Relaxed structures from a DFT study of the Os vacancy on Al-terminated CsCl-type OsAl(100)

They can include metastable forms and reference structures, such as a clean host or a free molecule. Learned potentials proposed many of the starting structures, and made any amorphous part.

A slab (Al64Os47), relaxed in r2SCAN with the first 48 atoms held:
111
Lattice="11.9907 0 0 0 11.9907 0 0 0 24" pbc="T T F"
Al 0 0 6.5
Al 2.998 0 6.5
Al 5.995 0 6.5
Al 8.993 0 6.5
Al 0 2.998 6.5
Al 2.998 2.998 6.5
Al 5.995 2.998 6.5
Al 8.993 2.998 6.5
Al 0 5.995 6.5
Al 2.998 5.995 6.5
Al 5.995 5.995 6.5
Al 8.993 5.995 6.5
Al 0 8.993 6.5
Al 2.998 8.993 6.5
Al 5.995 8.993 6.5
Al 8.993 8.993 6.5
Os 1.499 1.499 7.999
Os 4.497 1.499 7.999
Os 7.494 1.499 7.999
Os 10.492 1.499 7.999
Os 1.499 4.497 7.999
Os 4.497 4.497 7.999
Os 7.494 4.497 7.999
Os 10.492 4.497 7.999
Os 1.499 7.494 7.999
Os 4.497 7.494 7.999
Os 7.494 7.494 7.999
Os 10.492 7.494 7.999
Os 1.499 10.492 7.999
Os 4.497 10.492 7.999
Os 7.494 10.492 7.999
Os 10.492 10.492 7.999
Al 0 0 9.498
Al 2.998 0 9.498
Al 5.995 0 9.498
Al 8.993 0 9.498
Al 0 2.998 9.498
Al 2.998 2.998 9.498
Al 5.995 2.998 9.498
Al 8.993 2.998 9.498
Al 0 5.995 9.498
Al 2.998 5.995 9.498
Al 5.995 5.995 9.498
Al 8.993 5.995 9.498
Al 0 8.993 9.498
Al 2.998 8.993 9.498
Al 5.995 8.993 9.498
Al 8.993 8.993 9.498
Os 1.499 1.499 10.955
Os 4.487 1.499 11.02
Os 7.494 1.499 10.995
Os 10.502 1.499 11.02
Os 1.499 4.487 11.02
Os 4.496 4.496 10.995
Os 7.494 4.501 10.996
Os 10.493 4.496 10.995
Os 1.499 7.494 10.995
Os 4.501 7.494 10.996
Os 7.494 7.494 11.004
Os 10.488 7.494 10.996
Os 1.499 10.502 11.02
Os 4.496 10.493 10.995
Os 7.494 10.488 10.996
Os 10.493 10.493 10.995
Al 0.022 0.022 12.482
Al 2.975 0.022 12.482
Al 0.022 2.975 12.482
Al 2.976 2.976 12.482
Al 5.998 3.009 12.478
Al 8.99 3.009 12.478
Al 3.009 5.998 12.478
Al 5.992 5.992 12.495
Al 8.997 5.992 12.495
Al 11.979 5.998 12.478
Al 3.009 8.99 12.478
Al 5.992 8.997 12.495
Al 8.996 8.997 12.495
Al 11.979 8.99 12.478
Al 5.998 11.979 12.478
Al 8.99 11.979 12.478
Os 4.493 1.499 14.032
Os 7.494 1.499 14.029
Os 10.496 1.499 14.032
Os 1.499 4.493 14.033
Os 4.471 4.471 14.039
Os 7.494 4.493 14.027
Os 10.518 4.471 14.04
Os 1.499 7.494 14.03
Os 4.493 7.494 14.026
Os 10.496 7.494 14.027
Os 1.499 10.496 14.033
Os 4.471 10.517 14.039
Os 7.494 10.496 14.027
Os 10.517 10.517 14.039
Os 7.494 7.494 14.07
Al 0.116 0.116 15.203
Al 2.882 0.116 15.203
Al 0.116 2.882 15.204
Al 2.882 2.882 15.204
Al 5.996 3.003 15.304
Al 8.993 3.003 15.304
Al 3.003 5.996 15.304
Al 5.973 5.973 15.291
Al 9.015 5.973 15.291
Al 11.986 5.996 15.304
Al 3.003 8.993 15.304
Al 5.973 9.015 15.291
Al 9.015 9.015 15.291
Al 11.985 8.993 15.304
Al 5.995 11.986 15.304
Al 8.993 11.986 15.304

A slab (Al64Os47), relaxed in r2SCAN with the first 48 atoms held:
111
Lattice="11.9907 0 0 0 11.9907 0 0 0 24" pbc="T T F"
Al 0 0 6.5
Al 2.998 0 6.5
Al 5.995 0 6.5
Al 8.993 0 6.5
Al 0 2.998 6.5
Al 2.998 2.998 6.5
Al 5.995 2.998 6.5
Al 8.993 2.998 6.5
Al 0 5.995 6.5
Al 2.998 5.995 6.5
Al 5.995 5.995 6.5
Al 8.993 5.995 6.5
Al 0 8.993 6.5
Al 2.998 8.993 6.5
Al 5.995 8.993 6.5
Al 8.993 8.993 6.5
Os 1.499 1.499 7.999
Os 4.497 1.499 7.999
Os 7.494 1.499 7.999
Os 10.492 1.499 7.999
Os 1.499 4.497 7.999
Os 4.497 4.497 7.999
Os 7.494 4.497 7.999
Os 10.492 4.497 7.999
Os 1.499 7.494 7.999
Os 4.497 7.494 7.999
Os 7.494 7.494 7.999
Os 10.492 7.494 7.999
Os 1.499 10.492 7.999
Os 4.497 10.492 7.999
Os 7.494 10.492 7.999
Os 10.492 10.492 7.999
Al 0 0 9.498
Al 2.998 0 9.498
Al 5.995 0 9.498
Al 8.993 0 9.498
Al 0 2.998 9.498
Al 2.998 2.998 9.498
Al 5.995 2.998 9.498
Al 8.993 2.998 9.498
Al 0 5.995 9.498
Al 2.998 5.995 9.498
Al 5.995 5.995 9.498
Al 8.993 5.995 9.498
Al 0 8.993 9.498
Al 2.998 8.993 9.498
Al 5.995 8.993 9.498
Al 8.993 8.993 9.498
Os 4.499 1.499 11.002
Os 7.478 1.504 11
Os 10.492 1.486 11.042
Os 1.499 4.504 11
Os 4.524 4.525 10.974
Os 7.484 4.51 10.999
Os 10.467 4.524 10.978
Os 1.506 7.49 11.035
Os 4.491 7.494 11.009
Os 7.492 7.489 11.001
Os 10.49 7.491 11.008
Os 1.508 10.478 10.954
Os 4.516 10.46 10.987
Os 7.48 10.485 10.991
Os 10.487 10.489 11.011
Os 1.505 1.491 11.118
Al 3.099 3.098 12.406
Al 11.92 3.093 12.406
Al 3.065 11.894 12.396
Al 5.979 0.005 12.488
Al 5.978 2.987 12.505
Al 8.939 3.049 12.459
Al 2.991 5.978 12.501
Al 6.001 5.999 12.508
Al 9.008 6.001 12.524
Al 11.972 5.977 12.501
Al 0.025 8.998 12.453
Al 2.97 9.02 12.504
Al 5.991 8.99 12.502
Al 8.963 8.974 12.472
Al 0.052 11.883 12.473
Al 8.94 11.976 12.452
Al 1.589 1.613 13.817
Os 10.472 1.495 13.93
Os 7.497 1.489 14.043
Os 4.492 4.493 14.045
Os 4.478 7.493 14.03
Os 7.499 10.501 14.047
Os 10.487 10.521 13.988
Os 4.297 1.448 14.091
Os 1.479 4.328 14.094
Os 10.509 4.432 14.083
Os 7.485 4.501 14.078
Os 1.479 7.516 14.066
Os 7.5 7.503 14.051
Os 10.555 7.579 14.059
Os 4.442 10.505 14.063
Os 0.123 0.092 15.155
Al 0.311 9.393 15.179
Al 5.948 0.015 15.294
Al 9.02 0.004 15.336
Al 5.949 2.945 15.275
Al 8.98 2.983 15.325
Al 0.014 5.972 15.301
Al 2.962 5.976 15.286
Al 5.983 6.014 15.308
Al 9.05 6.026 15.277
Al 2.967 9.026 15.269
Al 5.975 9.001 15.296
Al 9.01 9.008 15.32
Al 2.627 11.77 15.287
Al 11.984 2.829 15.478
Al 3.067 3.047 15.461

A slab (Al64Os47), relaxed in r2SCAN with the first 48 atoms held:
111
Lattice="11.9907 0 0 0 11.9907 0 0 0 24" pbc="T T F"
Al 0 0 6.5
Al 2.998 0 6.5
Al 5.995 0 6.5
Al 8.993 0 6.5
Al 0 2.998 6.5
Al 2.998 2.998 6.5
Al 5.995 2.998 6.5
Al 8.993 2.998 6.5
Al 0 5.995 6.5
Al 2.998 5.995 6.5
Al 5.995 5.995 6.5
Al 8.993 5.995 6.5
Al 0 8.993 6.5
Al 2.998 8.993 6.5
Al 5.995 8.993 6.5
Al 8.993 8.993 6.5
Os 1.499 1.499 7.999
Os 4.497 1.499 7.999
Os 7.494 1.499 7.999
Os 10.492 1.499 7.999
Os 1.499 4.497 7.999
Os 4.497 4.497 7.999
Os 7.494 4.497 7.999
Os 10.492 4.497 7.999
Os 1.499 7.494 7.999
Os 4.497 7.494 7.999
Os 7.494 7.494 7.999
Os 10.492 7.494 7.999
Os 1.499 10.492 7.999
Os 4.497 10.492 7.999
Os 7.494 10.492 7.999
Os 10.492 10.492 7.999
Al 0 0 9.498
Al 2.998 0 9.498
Al 5.995 0 9.498
Al 8.993 0 9.498
Al 0 2.998 9.498
Al 2.998 2.998 9.498
Al 5.995 2.998 9.498
Al 8.993 2.998 9.498
Al 0 5.995 9.498
Al 2.998 5.995 9.498
Al 5.995 5.995 9.498
Al 8.993 5.995 9.498
Al 0 8.993 9.498
Al 2.998 8.993 9.498
Al 5.995 8.993 9.498
Al 8.993 8.993 9.498
Os 4.52 1.533 10.965
Os 7.481 1.509 10.998
Os 10.476 1.51 11.01
Os 1.49 4.504 11.024
Os 4.513 4.521 10.982
Os 7.489 4.503 11.001
Os 10.481 4.515 10.999
Os 1.49 7.486 11.024
Os 4.513 7.47 10.982
Os 7.489 7.488 11.001
Os 10.481 7.476 10.999
Os 4.52 10.458 10.965
Os 7.481 10.482 10.998
Os 10.476 10.481 11.01
Os 1.505 1.504 11.084
Os 1.505 10.487 11.084
Al 3.152 0 12.314
Al 8.941 0 12.448
Al 11.947 0 12.411
Al 3.061 3.079 12.427
Al 3.061 8.911 12.427
Al 5.986 0 12.468
Al 5.971 2.989 12.507
Al 8.955 3.032 12.471
Al 11.953 3.04 12.456
Al 2.97 5.995 12.502
Al 6.012 5.995 12.5
Al 8.995 5.996 12.523
Al 11.982 5.996 12.524
Al 5.971 9.002 12.507
Al 8.955 8.959 12.471
Al 11.953 8.951 12.456
Al 1.722 1.438 13.985
Os 4.351 1.478 14.022
Os 7.483 1.489 14.039
Os 10.464 1.475 13.985
Os 4.49 4.516 14.027
Os 4.49 7.474 14.026
Os 4.351 10.513 14.021
Os 7.483 10.502 14.04
Os 10.463 10.516 13.985
Al 1.723 10.552 13.985
Os 1.485 4.357 14.117
Os 10.504 4.437 14.085
Os 7.478 4.485 14.067
Os 7.478 7.506 14.066
Os 1.485 7.635 14.117
Os 10.504 7.555 14.085
Os 0.061 11.988 15.18
Al 5.892 0 15.269
Al 5.933 2.947 15.279
Al 8.972 2.979 15.326
Al 0.026 5.996 15.284
Al 2.949 5.996 15.282
Al 5.995 5.996 15.314
Al 9.009 5.996 15.288
Al 5.933 9.044 15.279
Al 8.972 9.013 15.327
Al 8.963 0 15.357
Al 0.001 2.838 15.424
Al 3.119 3.064 15.447
Al 3.12 8.926 15.448
Al 0.003 9.154 15.425

A slab (Al64Os47), relaxed in r2SCAN with the first 48 atoms held:
111
Lattice="11.9907 0 0 0 11.9907 0 0 0 24" pbc="T T F"
Al 0 0 6.5
Al 2.998 0 6.5
Al 5.995 0 6.5
Al 8.993 0 6.5
Al 0 2.998 6.5
Al 2.998 2.998 6.5
Al 5.995 2.998 6.5
Al 8.993 2.998 6.5
Al 0 5.995 6.5
Al 2.998 5.995 6.5
Al 5.995 5.995 6.5
Al 8.993 5.995 6.5
Al 0 8.993 6.5
Al 2.998 8.993 6.5
Al 5.995 8.993 6.5
Al 8.993 8.993 6.5
Os 1.499 1.499 7.999
Os 4.497 1.499 7.999
Os 7.494 1.499 7.999
Os 10.492 1.499 7.999
Os 1.499 4.497 7.999
Os 4.497 4.497 7.999
Os 7.494 4.497 7.999
Os 10.492 4.497 7.999
Os 1.499 7.494 7.999
Os 4.497 7.494 7.999
Os 7.494 7.494 7.999
Os 10.492 7.494 7.999
Os 1.499 10.492 7.999
Os 4.497 10.492 7.999
Os 7.494 10.492 7.999
Os 10.492 10.492 7.999
Al 0 0 9.498
Al 2.998 0 9.498
Al 5.995 0 9.498
Al 8.993 0 9.498
Al 0 2.998 9.498
Al 2.998 2.998 9.498
Al 5.995 2.998 9.498
Al 8.993 2.998 9.498
Al 0 5.995 9.498
Al 2.998 5.995 9.498
Al 5.995 5.995 9.498
Al 8.993 5.995 9.498
Al 0 8.993 9.498
Al 2.998 8.993 9.498
Al 5.995 8.993 9.498
Al 8.993 8.993 9.498
Os 4.497 1.505 11.021
Os 7.492 1.507 11.01
Os 10.492 1.507 10.989
Os 1.506 4.497 11.021
Os 4.512 4.511 10.992
Os 7.496 4.493 11.008
Os 10.475 4.511 10.983
Os 1.508 7.492 11.01
Os 4.494 7.496 11.008
Os 7.493 7.493 11.004
Os 10.488 7.489 10.995
Os 1.508 10.491 10.989
Os 4.511 10.474 10.983
Os 7.49 10.488 10.995
Os 10.463 10.463 10.972
Os 1.51 1.51 11.064
Al 11.934 11.934 12.348
Al 11.937 3.059 12.437
Al 3.06 11.937 12.437
Al 5.993 0.002 12.484
Al 8.984 0.003 12.459
Al 3.045 3.044 12.47
Al 5.992 3.005 12.5
Al 9.029 2.974 12.504
Al 0.002 5.993 12.484
Al 3.006 5.991 12.5
Al 6 6 12.511
Al 8.987 5.998 12.495
Al 0.004 8.983 12.459
Al 2.974 9.028 12.504
Al 5.999 8.986 12.495
Al 8.998 8.998 12.499
Al 1.403 1.402 13.901
Os 10.667 1.416 14.048
Os 7.507 1.492 14.034
Os 10.501 4.497 14.03
Os 1.493 7.507 14.035
Os 10.504 7.502 14.031
Os 4.498 10.5 14.029
Os 7.502 10.503 14.033
Os 10.545 10.545 13.966
Os 1.416 10.666 14.048
Os 4.413 1.497 14.099
Os 1.497 4.412 14.098
Os 4.499 4.498 14.057
Os 7.519 4.475 14.059
Os 4.476 7.518 14.058
Os 7.508 7.508 14.053
Al 6.005 0.005 15.299
Al 9.075 2.921 15.272
Al 6.004 2.988 15.303
Al 0.005 6.005 15.299
Al 2.989 6.003 15.303
Al 6.005 6.004 15.296
Al 9.004 5.999 15.301
Al 6 9.004 15.301
Al 2.922 9.074 15.272
Al 9.054 9.053 15.275
Al 11.986 9.05 15.293
Al 9.051 11.986 15.293
Al 3.029 3.028 15.39
Al 11.916 3.034 15.399
Al 3.034 11.915 15.399
